Relaxed structures: P63mc MgTe(10-10) on Pnma CsPbBr3(010)

4 cells of MgTe(10-10) on 2 of CsPbBr3(010), with [1-21-3] along [100]; the film is strained by +3.2% and −4.2% in the plane and +0.6% along its normal. The learned potential PET-MAD placed the film on the substrate, for up to three pairs of terminations. DFT then relaxed up to 6 Å on each side of the interface, with the rest of the substrate held and the rest of the film rigid, and the same atoms of each slab alone.

The interface (48 Br, 16 Cs, 40 Mg, 16 Pb and 40 Te atoms), relaxed in r2SCAN+rVV10:
160
Lattice="0 8.429 0 -15.877 0 0 0 0 56" pbc="T T F"
Br -15.543 0.029 7.507
Br -7.605 0.029 7.507
Br -12.255 4.257 7.512
Br -4.316 4.257 7.512
Cs -7.968 3.66 7.794
Cs -0.029 3.66 7.794
Cs -11.866 7.874 7.794
Cs -3.928 7.874 7.794
Br -10.392 1.664 10.114
Br -2.453 1.664 10.114
Br -9.453 5.88 10.116
Br -1.514 5.88 10.116
Pb -11.917 4.213 10.435
Pb -3.979 4.213 10.435
Pb -15.866 8.424 10.431
Pb -7.927 8.424 10.431
Br -14.374 2.573 10.904
Br -6.435 2.573 10.904
Br -13.409 6.785 10.904
Br -5.47 6.785 10.904
Cs -12.086 0.582 13.466
Cs -4.148 0.582 13.466
Br -11.395 4.184 13.466
Br -3.457 4.184 13.466
Cs -15.698 4.796 13.466
Cs -7.76 4.796 13.466
Br -8.451 8.398 13.466
Br -0.513 8.398 13.466
Br -14.37 2.561 15.997
Br -6.432 2.561 15.997
Br -13.414 6.776 15.997
Br -5.476 6.776 15.997
Pb -7.939 0 16.405
Pb 0 0 16.405
Pb -11.908 4.215 16.405
Pb -3.969 4.215 16.405
Br -10.401 1.653 16.813
Br -2.463 1.653 16.813
Br -9.445 5.868 16.813
Br -1.507 5.868 16.813
Br -15.364 0.031 19.344
Br -7.426 0.031 19.344
Cs -8.117 3.633 19.344
Cs -0.179 3.633 19.344
Br -12.42 4.245 19.344
Br -4.482 4.245 19.344
Cs -11.729 7.847 19.344
Cs -3.791 7.847 19.344
Br -10.401 1.653 21.875
Br -2.463 1.653 21.875
Br -9.445 5.868 21.875
Br -1.507 5.868 21.875
Pb -7.939 0 22.284
Pb 0 0 22.284
Pb -11.908 4.215 22.284
Pb -3.969 4.215 22.284
Br -14.37 2.561 22.692
Br -6.432 2.561 22.692
Br -13.414 6.776 22.692
Br -5.476 6.776 22.692
Cs -12.105 0.646 25.027
Cs -7.902 4.693 25.114
Br -3.515 4.036 25.184
Cs -15.773 4.579 25.223
Br -8.446 8.221 25.227
Cs -3.878 0.371 25.299
Br -0.187 0.434 25.347
Br -11.589 4.336 25.325
Br -6.208 2.5 27.344
Br -13.586 6.72 27.254
Br -1.92 6.362 27.617
Br -10.467 1.962 27.901
Pb -8.044 0.5 28.222
Pb -11.812 4.489 28.208
Pb -4.018 4.371 28.306
Pb -15.733 8.098 28.495
Br -2.315 1.772 28.599
Br -14.313 2.836 28.597
Br -9.181 5.755 28.765
Br -5.549 7.072 28.824
Te -11.831 8.176 30.841
Mg -14.292 3.697 31.032
Te -15.648 6.119 30.997
Te -7.716 1.597 31.12
Mg -2.33 1.81 31.159
Mg -10.146 6.074 31.192
Te -3.844 4.092 31.346
Mg -6.111 7.75 31.264
Te -11.7 3.926 32.156
Mg -10.278 1.467 32.268
Te -15.692 1.768 32.39
Mg -6.326 3.568 32.45
Mg -2.11 5.936 32.448
Mg -14.027 7.865 32.423
Te -3.675 8.216 32.444
Te -7.739 5.941 32.551
Mg -12.132 4.671 34.913
Te -9.762 0.797 34.964
Mg -0.25 2.622 35.022
Te -1.77 4.957 35.023
Te -13.665 7.017 35.039
Mg -4.223 0.525 35.065
Te -5.754 2.829 35.057
Mg -8.231 6.904 35.097
Mg -12.161 0.515 36.34
Mg -8.191 2.622 36.34
Mg -4.222 4.729 36.34
Mg -0.253 6.837 36.34
Te -1.784 0.742 36.366
Te -13.692 2.849 36.366
Te -9.722 4.957 36.366
Te -5.753 7.064 36.366
Mg -2.241 1.567 38.989
Te -7.734 1.799 38.963
Mg -14.149 3.674 38.989
Te -3.765 3.907 38.963
Mg -10.18 5.781 38.989
Te -15.673 6.014 38.963
Mg -6.211 7.888 38.989
Te -11.703 8.121 38.963
Mg -10.176 1.568 40.307
Te -15.676 1.796 40.333
Mg -6.207 3.676 40.307
Te -11.707 3.903 40.333
Mg -2.237 5.783 40.307
Te -7.738 6.01 40.333
Mg -14.145 7.89 40.307
Te -3.768 8.118 40.333
Te -9.719 0.746 42.929
Te -5.749 2.853 42.929
Te -1.78 4.96 42.929
Te -13.688 7.068 42.929
Mg -4.226 0.513 42.956
Mg -0.257 2.62 42.956
Mg -12.165 4.727 42.956
Mg -8.195 6.835 42.956
Mg -12.179 0.56 44.211
Mg -8.21 2.668 44.211
Mg -4.241 4.775 44.211
Mg -0.272 6.882 44.211
Te -1.809 0.776 44.34
Te -13.717 2.883 44.34
Te -9.747 4.99 44.34
Te -5.778 7.098 44.34
Te -7.758 1.872 46.859
Te -3.788 3.979 46.859
Te -15.696 6.086 46.859
Te -11.727 8.193 46.859
Mg -2.201 1.593 47.041
Mg -14.109 3.7 47.041
Mg -10.14 5.807 47.041
Mg -6.17 7.914 47.041
Mg -10.416 2.06 47.577
Mg -6.447 4.167 47.577
Mg -2.478 6.274 47.577
Mg -14.386 8.382 47.577
Te -15.757 2.037 48.493
Te -11.788 4.144 48.493
Te -7.819 6.251 48.493
Te -3.849 8.358 48.493

The strained slab of P63mc MgTe(10-10) alone (40 Mg and 40 Te atoms), relaxed in r2SCAN+rVV10:
80
Lattice="0 8.429 0 -15.877 0 0 0 0 30.72" pbc="T T F"
Te -7.814 2.043 6.514
Te -3.843 4.149 6.516
Te -15.751 6.256 6.515
Te -11.78 8.364 6.515
Mg -2.473 2.063 7.429
Mg -14.38 4.171 7.429
Mg -10.411 6.277 7.427
Mg -6.443 8.387 7.431
Mg -10.132 1.598 7.965
Mg -6.162 3.704 7.965
Mg -2.193 5.811 7.965
Mg -14.1 7.918 7.965
Te -15.69 1.874 8.149
Te -11.72 3.983 8.149
Te -7.753 6.088 8.149
Te -3.782 8.196 8.15
Te -9.744 0.78 10.671
Te -5.775 2.887 10.671
Te -1.806 4.994 10.671
Te -13.714 7.102 10.671
Mg -4.246 0.56 10.796
Mg -0.276 2.667 10.796
Mg -12.185 4.775 10.796
Mg -8.215 6.881 10.796
Mg -12.161 0.515 12.053
Te -1.784 0.742 12.08
Mg -8.191 2.622 12.053
Te -13.692 2.849 12.08
Mg -4.222 4.729 12.053
Te -9.722 4.957 12.08
Mg -0.253 6.837 12.053
Te -5.753 7.064 12.08
Mg -2.241 1.567 14.703
Te -7.734 1.799 14.676
Mg -14.149 3.674 14.703
Te -3.765 3.907 14.676
Mg -10.18 5.781 14.703
Te -15.673 6.014 14.676
Mg -6.211 7.888 14.703
Te -11.703 8.121 14.676
Mg -10.176 1.568 16.02
Te -15.676 1.796 16.047
Mg -6.207 3.676 16.02
Te -11.707 3.903 16.047
Mg -2.237 5.783 16.02
Te -7.738 6.01 16.047
Mg -14.145 7.89 16.02
Te -3.768 8.118 16.047
Te -9.719 0.746 18.643
Te -5.749 2.853 18.643
Te -1.78 4.96 18.643
Te -13.688 7.068 18.643
Mg -4.226 0.513 18.669
Mg -0.257 2.62 18.669
Mg -12.165 4.727 18.669
Mg -8.195 6.835 18.669
Mg -12.179 0.56 19.924
Mg -8.21 2.668 19.924
Mg -4.241 4.775 19.924
Mg -0.272 6.882 19.924
Te -1.809 0.776 20.054
Te -13.717 2.883 20.054
Te -9.747 4.99 20.054
Te -5.778 7.098 20.054
Te -7.758 1.872 22.573
Te -3.788 3.979 22.573
Te -15.696 6.086 22.573
Te -11.727 8.193 22.573
Mg -2.201 1.593 22.755
Mg -14.109 3.7 22.755
Mg -10.14 5.807 22.755
Mg -6.17 7.914 22.755
Mg -10.416 2.06 23.29
Mg -6.447 4.167 23.29
Mg -2.478 6.274 23.29
Mg -14.386 8.382 23.29
Te -15.757 2.037 24.206
Te -11.788 4.144 24.206
Te -7.819 6.251 24.206
Te -3.849 8.358 24.206

The interface (48 Br, 16 Cs, 40 Mg, 16 Pb and 40 Te atoms), relaxed in r2SCAN+rVV10:
160
Lattice="0 8.429 0 -15.877 0 0 0 0 56" pbc="T T F"
Br -14.372 2.503 7.6
Br -6.433 2.503 7.6
Br -13.4 6.724 7.6
Br -5.462 6.724 7.6
Pb -11.95 4.142 7.822
Pb -4.011 4.142 7.822
Pb -15.833 8.354 7.822
Pb -7.895 8.354 7.822
Br -10.271 1.722 8.381
Br -2.333 1.722 8.381
Br -9.568 5.936 8.387
Br -1.63 5.936 8.387
Br -15.362 0.004 10.648
Br -7.423 0.004 10.648
Cs -8.109 3.653 10.699
Cs -0.171 3.653 10.699
Br -12.42 4.221 10.652
Br -4.482 4.221 10.652
Cs -11.724 7.87 10.697
Cs -3.786 7.87 10.697
Br -10.401 1.653 13.245
Br -2.463 1.653 13.245
Br -9.445 5.868 13.245
Br -1.507 5.868 13.245
Pb -7.939 0 13.653
Pb 0 0 13.653
Pb -11.908 4.215 13.653
Pb -3.969 4.215 13.653
Br -14.37 2.561 14.061
Br -6.432 2.561 14.061
Br -13.414 6.776 14.061
Br -5.476 6.776 14.061
Cs -12.086 0.582 16.592
Cs -4.148 0.582 16.592
Br -11.395 4.184 16.592
Br -3.457 4.184 16.592
Cs -15.698 4.796 16.592
Cs -7.76 4.796 16.592
Br -8.451 8.398 16.592
Br -0.513 8.398 16.592
Br -14.37 2.561 19.123
Br -6.432 2.561 19.123
Br -13.414 6.776 19.123
Br -5.476 6.776 19.123
Pb -7.939 0 19.531
Pb 0 0 19.531
Pb -11.908 4.215 19.531
Pb -3.969 4.215 19.531
Br -10.401 1.653 19.939
Br -2.463 1.653 19.939
Br -9.445 5.868 19.939
Br -1.507 5.868 19.939
Br -15.364 0.031 22.471
Br -7.426 0.031 22.471
Cs -8.117 3.633 22.471
Cs -0.179 3.633 22.471
Br -12.42 4.245 22.471
Br -4.482 4.245 22.471
Cs -11.729 7.847 22.471
Cs -3.791 7.847 22.471
Br -1.578 5.878 24.813
Br -10.341 1.649 24.97
Br -2.494 1.731 24.963
Br -9.599 5.894 25.168
Pb -12.103 4.024 25.413
Pb -3.92 4.326 25.441
Pb -7.867 8.384 25.373
Br -6.361 2.499 25.538
Pb -0.106 8.424 25.481
Br -5.446 6.842 25.562
Br -14.608 2.678 25.687
Br -13.57 6.559 25.686
Cs -11.313 7.995 27.917
Cs -8.388 3.935 28.053
Cs -4.148 0.716 28.17
Br -0.646 8.223 28.166
Br -7.822 0.328 28.519
Cs -15.607 4.831 28.495
Br -3.399 5.488 28.48
Br -11.932 3.107 28.616
Te -13.648 8.148 30.812
Te -5.899 3.545 30.884
Mg -4.198 5.671 30.928
Te -9.737 5.977 30.908
Te -1.789 1.891 30.951
Mg -12.237 2.083 31.011
Mg -8.157 8.217 31.065
Te -5.581 7.89 32.125
Mg -0.154 0.021 32.167
Te -9.704 1.811 32.219
Mg -0.44 3.776 32.248
Mg -4.205 1.94 32.332
Mg -8.17 4.186 32.321
Te -1.778 6.128 32.338
Mg -12.068 6.478 32.303
Te -13.61 4.056 32.382
Te -15.635 0.84 34.855
Mg -10.112 1.079 34.893
Te -3.721 2.93 34.908
Te -7.688 5.051 34.927
Mg -6.141 7.38 34.86
Mg -14.053 3.143 34.992
Mg -2.219 5.3 34.977
Te -11.647 7.182 34.956
Te -7.68 0.843 36.277
Mg -2.18 1.07 36.251
Te -11.649 2.95 36.277
Mg -6.149 3.178 36.251
Te -15.618 5.057 36.277
Mg -10.118 5.285 36.251
Te -3.711 7.165 36.277
Mg -14.088 7.392 36.251
Mg -8.138 0.019 38.9
Te -1.722 1.893 38.874
Mg -12.107 2.126 38.9
Te -5.692 4 38.874
Mg -0.199 4.233 38.9
Te -9.661 6.107 38.874
Mg -4.168 6.34 38.9
Te -13.63 8.215 38.874
Mg -0.195 0.017 40.218
Te -9.665 1.897 40.244
Mg -4.164 2.124 40.218
Te -13.634 4.004 40.244
Mg -8.134 4.231 40.218
Te -1.726 6.111 40.244
Mg -12.103 6.338 40.218
Te -5.695 8.218 40.244
Te -15.615 0.839 42.84
Te -3.707 2.946 42.84
Te -7.676 5.054 42.84
Te -11.646 7.161 42.84
Mg -10.122 1.072 42.867
Mg -14.092 3.179 42.867
Mg -2.184 5.287 42.867
Mg -6.153 7.394 42.867
Mg -2.199 1.025 44.122
Mg -6.168 3.132 44.122
Mg -10.137 5.239 44.122
Mg -14.106 7.346 44.122
Te -7.705 0.809 44.251
Te -11.674 2.917 44.251
Te -15.644 5.024 44.251
Te -3.736 7.131 44.251
Te -1.746 1.821 46.77
Te -5.715 3.928 46.77
Te -9.685 6.035 46.77
Te -13.654 8.143 46.77
Mg -12.067 2.1 46.952
Mg -0.159 4.207 46.952
Mg -4.128 6.314 46.952
Mg -8.098 8.421 46.952
Mg -4.405 1.633 47.488
Mg -8.374 3.74 47.488
Mg -12.343 5.847 47.488
Mg -0.436 7.954 47.488
Te -9.746 1.656 48.404
Te -13.715 3.763 48.404
Te -1.807 5.87 48.404
Te -5.776 7.978 48.404
